Relaxed surfaces of FeAl3 (P42/mnm)

Miller indices refer to the conventional cell with roughly a = 6.3 Å, c = 6.3 Å. A slab's termination, or an adsorbate's site, needn't be the most stable one. Unless it was free, the lattice is the bulk crystal's, which may come from another functional.

A (212) slab (60 Al and 20 Fe atoms), relaxed in r2SCAN+rVV10 with the first 29 atoms held:
80
Lattice="8.8263 0 0 -4.4018 13.2243 0 0 0 23.8769" pbc="T T F"
Fe -0.657 8.142 10.113
Al 4.8 11.422 10.071
Al 2.699 4.847 10.175
Al 0.023 5.883 10.19
Al 6.173 6.92 10.205
Al 2.235 12.496 10.19
Al 4.071 0.344 10.309
Fe 0.702 3.625 10.267
Fe 3.756 7.017 10.511
Al 0.387 10.317 10.462
Al 7.112 3.741 10.567
Al 4.436 2.945 11.23
Al -2.178 9.558 11.23
Al 1.759 2.149 11.894
Fe 0.713 12.098 11.949
Al 4.083 8.799 11.998
Fe -0.657 2.266 12.193
Al 4.8 5.547 12.151
Al 0.023 0.008 12.27
Al 6.173 1.044 12.285
Al 2.235 6.62 12.27
Fe 5.126 10.974 12.347
Al -1.703 12.196 12.255
Al -0.33 7.693 12.39
Al 0.387 4.441 12.542
Fe 3.756 1.142 12.591
Al 2.71 11.09 12.647
Al 6.648 3.682 13.31
Al 0.034 10.294 13.31
Al 0.044 1.403 7.161
Al 2.373 8.111 7.193
Al 6.174 0.529 7.772
Al -0.059 11.704 7.788
Al -0.379 7.359 7.856
Al 2.545 10.759 7.875
Fe 4.946 10.782 7.919
Al 0.08 3.833 8.038
Fe 3.882 0.824 8.068
Al 6.689 5.21 8.119
Al -2.538 12.81 8.061
Al 4.006 6.29 8.214
Fe 0.656 9.457 8.181
Al -1.762 9.665 8.431
Fe 3.82 12.781 8.415
Al 4.815 2.904 8.456
Al 2.212 2.254 8.953
Al 4.413 8.837 9.086
Fe 5.103 4.756 9.803
Al 1.744 8.035 9.836
Al -0.312 1.414 9.921
Al -2.638 9.542 13.892
Al 4.146 2.771 14.084
Fe 0.712 6.193 14.089
Al -1.746 6.31 14.177
Al 0.462 12.875 14.266
Al 2.29 0.746 14.365
Al -0.315 1.767 14.388
Fe 3.84 9.654 14.396
Fe 5.097 5.02 14.5
Al 1.776 8.366 14.535
Al 4.775 11.896 14.465
Al 4.463 7.383 14.574
Fe -0.691 8.539 14.655
Al 2.707 5.238 14.857
Al 0.189 4.386 15.552
Al 2.326 10.935 15.645
Fe 0.791 0.337 16.092
Fe 4.368 3.819 16.103
Al -0.325 10.335 16.09
Al -0.3 6.929 16.252
Al -2.673 8.635 16.366
Al 6.668 3.434 16.517
Fe 0.731 12.423 16.509
Fe -0.071 2.262 16.559
Al 2.259 2.759 16.641
Al 7.246 0.27 16.667
Al 4.734 1.503 16.721
Al 5.725 6.026 16.677
Al 5.025 11.028 16.786
Al -1.554 12.71 16.81

A (112) slab (60 Al and 20 Fe atoms), relaxed in r2SCAN+rVV10:
80
Lattice="8.815 0 0 0 10.8053 0 0 0 26.885" pbc="T T F"
Fe 7.676 9.055 7.253
Al 8.624 0.332 7.621
Al 4.41 6.014 7.75
Fe 8.788 2.597 7.914
Al 2.227 1.779 8.035
Al 6.445 1.882 7.998
Al 1.396 4.385 8.327
Al 7.421 4.407 8.344
Al 6.708 7.233 8.349
Al 2.198 7.309 8.42
Al 3.099 9.901 8.412
Al 5.833 9.995 8.362
Fe 4.36 1.09 8.788
Al 4.366 3.451 9.034
Al 0.028 8.807 9.145
Fe 3.028 5.432 9.604
Fe 5.779 5.433 9.608
Al 8.796 2.092 10.144
Al 4.446 7.416 10.115
Fe 4.431 9.716 10.421
Al 5.79 0.904 10.741
Al 3 0.896 10.755
Al 2.225 3.574 10.858
Al 6.563 3.575 10.865
Al 6.627 9.068 10.908
Al 1.375 6.362 10.977
Al 7.435 6.373 10.983
Al 2.235 9.044 10.95
Fe 0.016 8.346 11.398
Al 4.399 5.133 11.617
Al 0.007 10.668 11.751
Fe 1.353 1.828 12.165
Fe 7.442 1.825 12.159
Al 8.809 3.806 12.56
Al 4.42 9.3 12.724
Fe 0 6.125 12.961
Al 2.204 0.028 13.443
Al 6.611 0.028 13.443
Al 2.204 5.43 13.443
Al 6.611 5.43 13.443
Al 1.382 8.086 13.399
Al 7.445 8.094 13.389
Al 3.025 2.775 13.486
Al 5.778 2.767 13.496
Fe 4.407 4.735 13.924
Al 8.803 1.56 14.161
Al 4.414 7.054 14.325
Fe 3.054 9.032 14.72
Fe 5.78 9.036 14.726
Al 4.401 0.193 15.134
Al 0.008 5.728 15.268
Fe 4.392 2.515 15.487
Al 2.173 1.817 15.935
Al 3.032 4.499 15.908
Al 5.788 4.487 15.902
Al 6.595 1.792 15.977
Al 2.183 7.287 16.027
Al 6.659 7.285 16.02
Al 1.407 9.965 16.13
Al 7.432 9.957 16.144
Fe 8.791 1.145 16.464
Al 4.427 8.769 16.741
Al 8.776 3.445 16.77
Fe 1.38 5.429 17.281
Fe 7.444 5.428 17.277
Al 4.379 2.054 17.74
Al 0.041 7.41 17.851
Fe 0.047 9.77 18.097
Al 7.389 0.865 18.523
Al 1.309 0.96 18.473
Al 2.209 3.552 18.465
Al 6.514 3.627 18.536
Al 5.801 6.454 18.541
Al 3.012 6.476 18.558
Al 6.778 8.979 18.887
Al 2.18 9.081 18.85
Fe 4.434 8.264 18.971
Al 8.813 4.847 19.135
Al 4.599 10.528 19.264
Fe 5.547 1.805 19.632

A (221) slab (60 Al and 20 Fe atoms), relaxed in r2SCAN+rVV10:
80
Lattice="8.815 0 0 4.4075 13.2526 0 0 0 24.5315" pbc="T T F"
Al 11.116 12.718 7.346
Al 4.359 10.861 7.606
Al 10.269 7.349 7.693
Al 7.365 7.379 7.755
Al 6.721 2.104 8.021
Al 4.431 3.324 8.048
Al 2.078 2.333 8.087
Al 10.302 10.179 8.249
Fe 8.811 5.587 8.291
Fe 3.257 8.765 8.279
Fe 5.578 8.853 8.29
Al 7.319 10.344 8.337
Fe 8.993 12.053 8.334
Al 8.845 0.457 8.436
Al 4.45 6.795 8.746
Al 6.578 4.934 8.81
Al 2.233 5.036 8.866
Al 8.767 3.403 9.372
Al 7.299 13.229 9.487
Al 5.729 0.152 9.827
Fe 4.4 4.791 9.868
Al 4.388 9.747 10.086
Fe 1.313 1.468 10.196
Al 11.085 8.029 10.235
Fe 7.494 1.489 10.313
Al 6.545 8.115 10.261
Fe 8.809 11.361 10.278
Al 8.793 6.436 10.426
Al 2.99 3.017 10.712
Al 5.8 3.024 10.718
Al 4.389 12.857 11.026
Al 6.604 11.017 11.199
Al 11.013 11.024 11.157
Al 8.818 9.23 11.477
Al 2.992 5.766 11.621
Al 5.798 5.783 11.582
Al 8.85 2.487 12.008
Fe 4.388 10.791 12.084
Al 2.271 0.711 12.165
Fe 7.439 7.374 12.266
Fe 10.171 7.374 12.266
Al 6.678 0.785 12.366
Fe 4.388 3.957 12.448
Al 8.85 12.261 12.524
Al 2.992 8.983 12.911
Al 5.798 8.966 12.949
Al 8.818 5.518 13.054
Al 6.604 3.731 13.333
Al 2.198 3.724 13.374
Al 4.389 1.892 13.505
Al 5.8 11.725 13.814
Al 11.805 11.732 13.82
Al 8.793 8.313 14.106
Fe 3.086 0.007 14.218
Fe 5.721 0.028 14.336
Fe 8.809 3.387 14.254
Al 6.545 6.633 14.271
Al 2.27 6.72 14.297
Al 4.388 5.002 14.446
Al 1.321 1.343 14.704
Fe 4.4 9.957 14.664
Al 7.299 1.519 15.045
Al 8.767 11.345 15.16
Al 11.048 9.712 15.666
Al 6.578 9.814 15.722
Al 4.45 7.953 15.785
Al 4.437 1.039 16.095
Fe 8.993 2.695 16.197
Al 7.319 4.404 16.194
Fe 5.578 5.895 16.241
Fe 8.811 9.161 16.241
Al 10.302 4.57 16.282
Fe 3.257 5.983 16.252
Al 10.893 12.415 16.444
Al 4.431 11.425 16.484
Al 6.721 12.645 16.511
Al 7.365 7.369 16.777
Al 10.269 7.4 16.839
Al 4.359 3.887 16.925
Al 2.301 2.031 17.185

A (001) slab (24 Al and 8 Fe atoms), relaxed in r2SCAN+rVV10:
32
Lattice="6.2331 0 0 0 6.2331 0 0 0 26.4812" pbc="T T F"
Al 5.321 0.913 7.263
Al 0.913 5.321 7.263
Al 3.117 0 8.514
Al 0 3.117 8.514
Fe 0.969 0.969 8.578
Fe 5.264 5.264 8.578
Al 5.272 0.962 10.074
Al 0.962 5.272 10.074
Al 2.166 2.166 10.162
Al 4.067 4.067 10.162
Al 3.117 0 11.655
Fe 4.076 2.157 11.687
Al 0 3.117 11.655
Fe 2.157 4.076 11.687
Al 2.138 2.138 13.15
Al 4.095 4.095 13.15
Al 5.255 0.978 13.331
Al 0.978 5.255 13.331
Al 3.117 0 14.826
Fe 0.96 0.96 14.795
Al 0 3.117 14.826
Fe 5.273 5.273 14.795
Al 5.282 0.951 16.32
Al 0.951 5.282 16.32
Al 2.155 2.155 16.407
Al 4.078 4.078 16.407
Fe 4.086 2.148 17.903
Fe 2.148 4.086 17.903
Al 3.117 0 17.967
Al 0 3.117 17.967
Al 2.204 2.204 19.218
Al 4.029 4.029 19.218

A (111) slab (120 Al and 40 Fe atoms), relaxed in r2SCAN+rVV10 with the first 56 atoms held:
160
Lattice="8.815 0 0 0 15.2941 0 0 0 32.1488" pbc="T T F"
Al 0 3.115 12.741
Al 4.407 10.762 12.741
Fe 0 0.81 13.162
Fe 4.407 8.457 13.162
Al 3.033 6.461 13.418
Al 5.782 6.461 13.418
Al 1.374 14.108 13.418
Al 7.441 14.108 13.418
Al 4.407 2.159 14.096
Al 0 9.806 14.096
Al 2.204 3.85 14.274
Al 6.611 3.85 14.274
Al 2.204 11.497 14.274
Al 6.611 11.497 14.274
Al 0 5.54 14.451
Al 4.407 13.187 14.451
Al 1.374 1.239 15.129
Al 7.441 1.239 15.129
Al 3.033 8.886 15.129
Al 5.782 8.886 15.129
Fe 4.407 6.889 15.385
Fe 0 14.536 15.385
Al 4.407 4.584 15.806
Al 0 12.231 15.806
Fe 3.047 2.579 16.074
Fe 5.768 2.579 16.074
Al 2.204 6.403 16.074
Al 6.611 6.403 16.074
Fe 1.36 10.226 16.074
Fe 7.454 10.226 16.074
Al 2.204 14.05 16.074
Al 6.611 14.05 16.074
Al 4.407 0.575 16.342
Al 0 8.222 16.342
Fe 0 5.917 16.764
Fe 4.407 13.564 16.764
Al 1.374 3.92 17.02
Al 7.441 3.92 17.02
Al 3.033 11.567 17.02
Al 5.782 11.567 17.02
Al 4.407 7.266 17.698
Al 0 14.913 17.698
Al 2.204 1.309 17.875
Al 6.611 1.309 17.875
Al 2.204 8.956 17.875
Al 6.611 8.956 17.875
Al 4.407 3 18.053
Al 0 10.647 18.053
Al 1.374 6.345 18.731
Al 7.441 6.345 18.731
Al 3.033 13.992 18.731
Al 5.782 13.992 18.731
Fe 0 4.349 18.987
Fe 4.407 11.996 18.987
Al 0 2.044 19.408
Al 4.407 9.691 19.408
Al 2.151 1.229 7.2
Al 6.664 1.229 7.2
Al 4.407 2.426 7.293
Al 0 9.126 7.662
Al 1.384 6.461 8.054
Al 7.431 6.461 8.054
Al 2.971 13.91 8.054
Al 5.844 13.91 8.054
Fe 0 4.51 8.182
Fe 4.407 12.074 8.164
Al 4.407 9.733 8.394
Al 0 2.097 8.57
Al 2.205 3.802 8.565
Al 6.61 3.802 8.565
Al 2.165 11.334 8.552
Al 6.65 11.334 8.552
Al 4.407 5.532 8.877
Fe 1.249 15.247 8.93
Fe 7.566 15.247 8.93
Fe 3.282 7.625 8.984
Fe 5.533 7.625 8.984
Al 0 13.166 8.952
Fe 4.407 3.297 9.448
Fe 0 10.791 9.373
Al 2.997 1.309 9.833
Al 5.818 1.309 9.833
Al 1.473 8.912 9.879
Al 7.342 8.912 9.879
Al 4.407 12.32 10.447
Al 0 4.709 10.462
Al 2.302 6.33 10.688
Al 6.513 6.33 10.688
Al 2.133 13.966 10.681
Al 6.682 13.966 10.681
Al 0 0.49 10.896
Al 4.407 8.191 10.932
Al 3.012 3.747 11.427
Al 5.803 3.747 11.427
Al 1.389 11.379 11.396
Al 7.426 11.379 11.396
Fe 4.407 1.773 11.752
Fe 0 9.418 11.767
Al 0 7.099 12.148
Al 4.407 14.74 12.146
Al 2.22 1.309 12.497
Al 6.595 1.309 12.497
Fe 1.374 5.106 12.463
Fe 7.441 5.106 12.463
Al 2.18 8.961 12.528
Al 6.635 8.961 12.528
Fe 3.033 12.744 12.455
Fe 5.782 12.744 12.455
Al 2.228 3.845 19.621
Al 6.587 3.845 19.621
Fe 1.374 0.062 19.694
Fe 7.441 0.062 19.694
Fe 3.033 7.7 19.686
Fe 5.782 7.7 19.686
Al 2.187 11.497 19.652
Al 6.628 11.497 19.652
Al 4.407 5.707 20
Al 0 13.359 20.003
Fe 4.407 3.388 20.382
Fe 0 11.033 20.397
Al 1.396 9.059 20.722
Al 7.419 9.059 20.722
Al 3.018 1.427 20.753
Al 5.797 1.427 20.753
Al 0 4.615 21.217
Al 4.407 12.316 21.253
Al 2.106 6.476 21.461
Al 6.709 6.476 21.461
Al 2.274 14.133 21.468
Al 6.54 14.133 21.468
Al 0 0.486 21.702
Al 4.407 8.097 21.687
Al 2.935 3.894 22.27
Al 5.88 3.894 22.27
Al 1.411 11.497 22.316
Al 7.404 11.497 22.316
Fe 0 9.509 22.701
Fe 4.407 2.015 22.776
Fe 1.125 5.181 23.165
Fe 7.69 5.181 23.165
Fe 3.159 12.853 23.219
Fe 5.656 12.853 23.219
Al 4.407 14.934 23.197
Al 0 7.273 23.272
Al 2.242 1.472 23.597
Al 6.573 1.472 23.597
Al 2.202 9.003 23.584
Al 6.613 9.003 23.584
Al 4.407 10.709 23.579
Al 0 3.072 23.755
Fe 0 0.732 23.985
Fe 4.407 8.296 23.966
Al 3.023 6.345 24.095
Al 5.792 6.345 24.095
Al 1.437 14.19 24.094
Al 7.378 14.19 24.094
Al 4.407 3.68 24.487
Al 0 10.38 24.856
Al 2.256 11.576 24.949
Al 6.559 11.576 24.949

A (311) slab (72 Al and 24 Fe atoms), relaxed in r2SCAN+rVV10 with the first 35 atoms held:
96
Lattice="8.8263 0 0 4.3793 14.6333 0 0 0 25.0996" pbc="T T F"
Fe 12.537 13.597 10.51
Al 4.777 2.826 10.83
Fe 9.506 5.517 10.87
Al 7.089 5.222 10.998
Al 2.201 7.306 11.091
Al 8.804 14.623 11.091
Al 6.139 9.391 11.183
Fe 3.722 9.096 11.311
Al 8.451 11.787 11.352
Fe 0.691 1.016 11.671
Al 7.101 0.729 11.817
Al 9.191 3.326 11.891
Al 4.413 5.31 12.031
Al 11.016 12.627 12.031
Al 8.462 7.295 12.17
Al 10.552 9.891 12.244
Fe 8.136 9.604 12.39
Fe 5.104 1.524 12.75
Al 4.755 13.466 12.709
Al 2.688 1.229 12.878
Al 6.625 3.314 12.97
Al 4.402 10.63 12.97
Al 1.737 5.399 13.063
Fe 8.147 5.104 13.191
Al 4.049 7.794 13.232
Fe 9.494 11.656 13.551
Al 7.078 11.37 13.696
Al 9.168 13.966 13.771
Al 8.838 1.317 13.91
Al 6.614 8.634 13.91
Al 4.06 3.302 14.05
Al 6.15 5.898 14.124
Fe 3.734 5.612 14.27
Al 9.179 9.474 14.589
Fe 5.081 12.164 14.63
Al 0.519 0.547 6.688
Al 6.72 0.571 7.276
Al 6.829 13.536 7.288
Al 4.555 7.753 7.416
Al 1.777 2.838 7.5
Fe 9.256 13.512 7.511
Fe 8.253 2.371 7.561
Al 4.099 5.148 7.595
Fe 9.387 8.841 8.001
Al 7.077 8.897 8.03
Al 4.07 0.988 8.08
Al 9.19 11.132 8.05
Al 4.265 12.975 8.241
Al 6.089 3.166 8.339
Al 6.754 5.944 8.342
Fe 3.694 3.102 8.713
Al 9.367 6.783 8.966
Al 11.488 9.161 9.041
Fe 5.069 9.521 8.983
Al 8.735 4.057 9.076
Al 6.492 11.408 9.087
Fe 8.195 13.126 9.299
Al 10.631 13.36 9.343
Al 8.496 1.119 9.455
Fe 5.112 5.052 9.823
Al 2.664 4.782 9.941
Al 4.789 7.338 10.067
Al 2.184 2.073 10.168
Al 8.793 9.214 10.178
Al 4.008 11.258 10.327
Al 6.117 13.906 10.316
Al 8.834 6.638 14.817
Al 11.494 11.784 14.849
Al 6.549 13.949 14.828
Al 6.153 1.441 14.914
Al 8.516 3.837 15.027
Fe 3.72 1.093 15.079
Al 4.751 9.959 15.364
Fe 5.105 7.662 15.516
Al 2.666 7.25 15.723
Al 8.827 12.046 15.721
Al 2.339 4.465 15.887
Al 1.727 1.727 16.142
Fe 8.161 1.678 16.17
Al 12.883 13.867 16.215
Al 4.933 5.42 16.452
Fe 9.371 8.095 16.516
Al 7.1 7.794 16.625
Al 4.355 2.661 16.789
Al 11.122 9.622 16.924
Al 6.216 11.966 16.855
Fe 3.848 11.381 16.961
Al 8.28 14.406 16.981
Fe 9.368 3.552 17.1
Al 6.941 3.55 17.276
Al 9.283 5.897 17.428
Al 6.417 0.801 17.508
Al 4.831 9.223 17.679
Al 8.574 10.001 17.653
Al 10.678 12.265 17.778
Fe 8.33 12.304 17.906

A (311) slab (72 Al and 24 Fe atoms), relaxed in r2SCAN+rVV10 with the first 35 atoms held:
96
Lattice="8.8263 0 0 4.3793 14.6333 0 0 0 25.0996" pbc="T T F"
Fe 12.537 13.597 10.51
Al 4.777 2.826 10.83
Fe 9.506 5.517 10.87
Al 7.089 5.222 10.998
Al 2.201 7.306 11.091
Al 8.804 14.623 11.091
Al 6.139 9.391 11.183
Fe 3.722 9.096 11.311
Al 8.451 11.787 11.352
Fe 0.691 1.016 11.671
Al 7.101 0.729 11.817
Al 9.191 3.326 11.891
Al 4.413 5.31 12.031
Al 11.016 12.627 12.031
Al 8.462 7.295 12.17
Al 10.552 9.891 12.244
Fe 8.136 9.604 12.39
Fe 5.104 1.524 12.75
Al 4.755 13.466 12.709
Al 2.688 1.229 12.878
Al 6.625 3.314 12.97
Al 4.402 10.63 12.97
Al 1.737 5.399 13.063
Fe 8.147 5.104 13.191
Al 4.049 7.794 13.232
Fe 9.494 11.656 13.551
Al 7.078 11.37 13.696
Al 9.168 13.966 13.771
Al 8.838 1.317 13.91
Al 6.614 8.634 13.91
Al 4.06 3.302 14.05
Al 6.15 5.898 14.124
Fe 3.734 5.612 14.27
Al 9.179 9.474 14.589
Fe 5.081 12.164 14.63
Al 0.528 0.548 6.7
Al 6.716 0.573 7.282
Al 6.828 13.534 7.294
Al 4.553 7.756 7.41
Al 1.778 2.847 7.502
Fe 9.261 13.517 7.511
Fe 8.254 2.374 7.557
Al 4.096 5.155 7.597
Fe 9.391 8.844 8
Al 7.078 8.895 8.02
Al 9.194 11.134 8.039
Al 4.067 0.987 8.083
Al 4.273 12.965 8.247
Al 6.09 3.174 8.339
Al 6.728 5.976 8.341
Fe 3.696 3.105 8.713
Al 9.363 6.791 8.971
Al 11.487 9.16 9.042
Fe 5.069 9.522 8.985
Al 8.727 4.063 9.075
Al 6.5 11.402 9.087
Fe 8.196 13.125 9.302
Al 10.63 13.353 9.345
Al 8.498 1.121 9.457
Fe 5.112 5.048 9.826
Al 2.663 4.783 9.943
Al 4.784 7.336 10.064
Al 2.187 2.072 10.17
Al 8.788 9.222 10.173
Al 4.01 11.257 10.329
Al 6.119 13.907 10.315
Al 8.842 6.639 14.814
Al 11.497 11.787 14.846
Al 6.554 13.945 14.832
Al 6.154 1.445 14.92
Al 8.522 3.838 15.023
Fe 3.721 1.089 15.075
Al 4.774 9.968 15.366
Fe 5.1 7.659 15.519
Al 2.67 7.26 15.742
Al 8.828 12.04 15.722
Al 2.343 4.465 15.898
Al 1.736 1.727 16.14
Fe 8.172 1.684 16.172
Al 12.883 13.865 16.216
Al 4.933 5.399 16.438
Fe 9.362 8.099 16.518
Al 7.096 7.783 16.615
Al 4.351 2.648 16.805
Al 11.073 9.669 16.909
Al 6.214 11.962 16.862
Fe 3.842 11.382 16.962
Al 8.305 14.406 16.979
Fe 9.359 3.547 17.102
Al 6.937 3.559 17.253
Al 9.283 5.9 17.422
Al 6.434 0.821 17.525
Al 4.739 9.127 17.633
Al 8.536 10 17.652
Al 10.681 12.308 17.771
Fe 8.332 12.302 17.906

A (211) slab (60 Al and 20 Fe atoms), relaxed in r2SCAN+rVV10 with the first 27 atoms held:
80
Lattice="8.8263 0 0 -0.0226 10.8053 0 0 0 26.6612" pbc="T T F"
Al 2.665 10.529 11.16
Al 0.353 8.141 11.411
Al 6.15 4.539 11.575
Fe 3.734 4.282 11.769
Al 4.06 1.969 11.954
Al 0 5.393 12.161
Al -0.011 10.796 12.161
Al 4.766 8.818 12.369
Fe 5.093 6.505 12.554
Al 2.676 6.248 12.748
Al 8.473 2.646 12.912
Al 6.161 0.258 13.163
Fe 3.722 10.795 13.34
Al 2.212 3.591 13.434
Al 2.201 8.994 13.434
Fe 0.679 7.193 13.529
Al 7.089 6.925 13.706
Al 4.777 4.536 13.957
Al 1.748 0.934 14.121
Fe 8.158 0.677 14.314
Al 8.462 9.17 14.5
Al 4.424 1.789 14.707
Al 4.413 7.191 14.707
Al 0.364 5.213 14.915
Fe 0.691 2.9 15.1
Al 7.101 2.643 15.294
Al 4.049 9.846 15.458
Al 0.138 1.653 7.158
Al 4.808 5.141 7.421
Al 0.044 6.477 7.376
Al 2.586 2.811 7.6
Fe 4.919 2.82 7.582
Al 8.509 9.946 7.826
Al 2.273 5.447 8.111
Al 6.132 7.537 8.103
Al 2.306 0.081 8.348
Fe 0.569 3.787 8.348
Fe 3.875 7.138 8.262
Al 7.036 3.294 8.529
Al 5.001 0.962 8.898
Al 1.767 8.15 8.921
Fe 8.136 7.919 9.142
Al 4.329 9.104 9.43
Al 8.311 5.575 9.594
Al 4.356 3.521 9.667
Al 0.38 1.678 9.846
Fe 0.689 10.141 10.016
Al 7.097 9.884 10.167
Al 4.046 6.242 10.352
Al 1.727 3.973 10.523
Fe 8.149 3.598 10.797
Al 6.657 1.804 10.93
Al 6.534 7.298 10.864
Fe 5.1 10.795 10.977
Al 1.776 7.497 15.61
Al 6.661 10.737 15.935
Al 6.532 5.409 15.994
Fe 8.228 7.114 15.989
Fe 5.07 3.552 16.208
Al 2.619 3.26 16.272
Al 6.195 8.149 16.5
Al 0.399 0.999 16.56
Fe 3.694 7.812 16.844
Al 0.018 3.878 17.093
Al 0.127 8.958 17.408
Al 4.052 5.663 17.517
Fe 5.171 10.022 17.544
Al 5.113 1.439 17.665
Al 1.178 6.408 17.923
Al 2.729 9.704 17.984
Fe 4.087 3.412 18.08
Al 7.419 6.561 18.461
Fe 0.664 0.081 18.644
Al 2.633 1.473 18.716
Al 6.369 3.941 18.688
Al 7.127 10.484 18.716
Al 5.134 8.047 18.813
Al 2.146 4.138 19.195
Fe 8.654 4.604 19.159
Al 8.818 2.222 19.343

A (112) slab (60 Al and 20 Fe atoms), relaxed in r2SCAN+rVV10 with the first 30 atoms held:
80
Lattice="8.815 0 0 0 10.8053 0 0 0 26.757" pbc="T T F"
Al 4.407 3.442 11.209
Fe 3.047 5.421 11.624
Fe 5.768 5.421 11.624
Al 4.407 7.4 12.04
Al 0 2.089 12.168
Fe 4.407 9.714 12.411
Al 3.033 0.877 12.835
Al 5.782 0.877 12.835
Al 2.204 3.623 12.899
Al 6.611 3.623 12.899
Al 2.204 9.026 12.899
Al 6.611 9.026 12.899
Al 1.374 6.37 12.963
Al 7.441 6.37 12.963
Fe 0 8.338 13.387
Al 4.407 5.158 13.63
Al 0 10.651 13.758
Fe 1.36 1.825 14.173
Fe 7.454 1.825 14.173
Al 0 3.805 14.589
Al 4.407 9.298 14.717
Fe 0 6.118 14.96
Al 2.204 0.028 15.448
Al 6.611 0.028 15.448
Al 2.204 5.43 15.448
Al 6.611 5.43 15.448
Al 1.374 8.086 15.384
Al 7.441 8.086 15.384
Al 3.033 2.774 15.512
Al 5.782 2.774 15.512
Al 0 9.438 7.217
Fe 4.407 6.127 7.345
Al 2.126 5.371 7.582
Al 6.689 5.371 7.582
Al 3.039 7.955 7.731
Al 5.776 7.955 7.731
Al 1.415 2.704 7.961
Al 7.4 2.704 7.961
Al 2.991 0.11 8.125
Al 5.824 0.11 8.125
Fe 0 4.668 8.261
Al 4.407 2.421 8.513
Al 0 7.025 8.511
Fe 1.427 9.057 9
Fe 7.388 9.057 9
Al 0 0.258 9.389
Al 4.407 5.612 9.59
Fe 0 2.516 9.898
Al 1.39 4.477 10.248
Al 7.425 4.477 10.248
Al 2.169 7.158 10.301
Al 6.646 7.158 10.301
Al 2.176 1.799 10.381
Al 6.639 1.799 10.381
Al 3.015 9.892 10.516
Al 5.8 9.892 10.516
Fe 4.407 1.096 10.684
Al 0 8.791 11.029
Fe 4.407 4.747 15.909
Al 0 1.57 16.211
Al 4.407 7.037 16.266
Fe 3.037 9.032 16.714
Fe 5.778 9.032 16.714
Al 4.407 0.237 17.214
Al 0 5.653 17.161
Fe 4.407 2.559 17.496
Al 3.007 4.492 17.945
Al 5.808 4.492 17.945
Al 1.383 10.026 18.003
Al 7.432 10.026 18.003
Al 2.261 7.215 18.067
Al 6.554 7.215 18.067
Al 2.28 1.834 18.275
Al 6.535 1.834 18.275
Fe 0 1.056 18.449
Al 4.407 8.624 18.581
Al 0 3.304 19.016
Fe 1.078 5.53 19.188
Fe 7.737 5.53 19.188
Al 0 7.594 19.589

A (100) slab (48 Al and 16 Fe atoms), relaxed in r2SCAN+rVV10:
64
Lattice="6.2331 0 0 0 12.4982 0 0 0 26.6063" pbc="T T F"
Al 3.04 1.544 7.406
Al 3.045 11.157 7.407
Al 5.744 1.73 7.926
Al 5.746 10.963 7.925
Fe 1.184 0.099 8.058
Al 5.255 4.82 8.058
Fe 0.759 6.347 8.108
Al 5.255 7.875 8.059
Al 2.23 4.619 8.936
Al 2.23 8.075 8.935
Fe 4.136 3.022 9.11
Fe 4.136 9.673 9.112
Al 2.016 1.633 9.594
Al 2.015 11.059 9.592
Al 5.958 0.096 10.083
Al 0.033 3.399 10.175
Al 0.078 6.347 10.215
Al 0.032 9.295 10.176
Al 4.035 4.73 11.07
Al 4.035 7.964 11.071
Al 4.152 1.798 11.204
Fe 2.176 3.245 11.175
Fe 2.177 9.449 11.175
Al 4.151 10.897 11.205
Al 0.96 1.572 12.309
Fe 5.258 6.347 12.311
Al 0.96 11.123 12.309
Fe 5.269 0.098 12.358
Al 0.977 4.858 12.358
Al 0.978 7.836 12.358
Al 3.115 0.098 13.322
Al 3.117 3.223 13.303
Al 3.118 6.347 13.285
Al 3.116 9.472 13.303
Al 5.256 1.587 14.248
Fe 0.964 6.347 14.248
Al 5.256 11.107 14.248
Fe 0.975 0.098 14.295
Al 5.273 4.874 14.297
Al 5.273 7.821 14.297
Fe 4.057 3.2 15.431
Al 2.083 4.648 15.401
Al 2.081 8.047 15.402
Fe 4.057 9.494 15.431
Al 2.199 1.715 15.536
Al 2.199 10.979 15.536
Al 6.155 0.098 16.391
Al 6.201 3.046 16.43
Al 6.2 9.648 16.431
Al 0.275 6.345 16.523
Al 4.218 4.809 17.015
Al 4.218 7.882 17.013
Fe 2.097 3.424 17.495
Fe 2.097 9.271 17.496
Al 4.003 1.826 17.671
Al 4.003 10.869 17.67
Fe 5.474 0.098 18.498
Al 0.978 1.626 18.548
Fe 5.049 6.348 18.548
Al 0.978 11.069 18.548
Al 0.487 4.714 18.681
Al 0.489 7.979 18.68
Al 3.188 4.908 19.2
Al 3.193 7.794 19.201
